Computed properties of NaNbOCl4 (C2)

This crystal was derived from NaTaOCl4 (C2; itself a constructed crystal) by replacing Ta by Nb.

We optimised the atoms and lattice with plane-wave rVV10 in our DFT code, keeping the symmetry. We then ran the hybrid DD-r2SCANH+SOC (our DFT code) on the result. For comparison we relaxed it with the hybrid HSE06+D3(BJ) (our DFT code).

Computing times, on virtual CPUs of a shared AMD EPYC server
Method | k-points | One run
rVV10 (our DFT code) | 7×4×7 | 43 s on 1 CPU
r2SCAN+D3(BJ) (our DFT code) | 7×4×7 | 36 s on 1 CPU
DD-r2SCANH+SOC (our DFT code) | 4×2×4 | 4.1 min on 2 CPUs
HSE06+D3(BJ) (our DFT code) | 4×3×4 | 55 s on 1 CPU
PBEsol+DMFT (w2dynamics) | 10×10×6 | not given
One run is the wall time to compute the 7-atom cell from scratch, at fixed geometry with those k-points, plus any analysis of its bands, orbitals and charges, which differs between methods. One run of DD-r2SCANH+SOC (our DFT code) leaves out the run for its permittivity. Semilocal runs correct the energies, forces and stresses of HSE06+D3(BJ) (our DFT code) for a coarse k-mesh, and a single run's time leaves them out. DMFT's k-points and times are for primitive cells, which can have fewer atoms, and one run covers its bands and all the iterations of its loop.

A machine-learned potential finds that this structure, once disturbed, distorts and gains at least 7 meV per atom. HSE06+D3(BJ) (our DFT code): In tests on layered crystals, this functional made a layer's own lattice about 1% too small, and put the layers about 3% too close. DD-r2SCANH is a dielectric-dependent global hybrid on r2SCAN, whose share of exact exchange is 1/ε∞. By the cell's electronic permittivity in r2SCAN, 1/ε∞ is 27.7%. The HSE06+D3(BJ) k-mesh is coarse, which can put its gap about 0.05 eV off. The geometry comes from the rVV10 functional, which tends to make lattice constants too large, by up to about 3%.

data_NaNbOCl4
_symmetry_space_group_name_H-M 'C2'
_symmetry_Int_Tables_number 5
_cell_length_a 12.477
_cell_length_b 3.961
_cell_length_c 6.873
_cell_angle_alpha 90
_cell_angle_beta 108.98
_cell_angle_gamma 90
loop_
_atom_site_label
_atom_site_fract_x
_atom_site_fract_y
_atom_site_fract_z
O1 0 0.0004 0.5
Na1 0 0.9995 0
Cl1 0.1269 0.5067 0.2959
Cl2 0.3448 0.0185 0.1873
Nb1 0 0.4529 0.5

Property | rVV10 | HSE06+D3(BJ) | DD-r2SCANH+SOC
Band gap (eV) | 2.26 | 3.60 | 4.65
Formation energy (eV/atom) | −1.917 | −1.856 | n/a
Volume per atom (Å³) | 22.94 | 22.19 | n/a
Harmonic-mean electron mass (m_e) | 1.338 | 1.319 | n/a

In rVV10 the gap is indirect; the valence edge is mainly Cl p; the conduction edge is mainly Nb d. BEEF-vdW in the program VASP disagrees on the volume per atom, giving 25.50 Å³. Dynamical mean-field theory (PBEsol+DMFT in w2dynamics; U = 3.1 eV and J = 0.48 eV on Nb d; a static U of 4 eV on Cl p and 8 eV on O p) describes the paramagnet at 600 K. Such results depend on U and J, and a gap is typically 0.6 eV off. The paramagnet is an insulator, whose states are 1% Nb d just below the gap and 77% just above. It has a gap of about 2.7 eV and no large unscreened d moment.

At 0 K, rVV10 finds it unstable, with imaginary vibration at the zone centre (down to 46i cm⁻¹), though BEEF-vdW in the program VASP finds no imaginary vibration at the zone centre.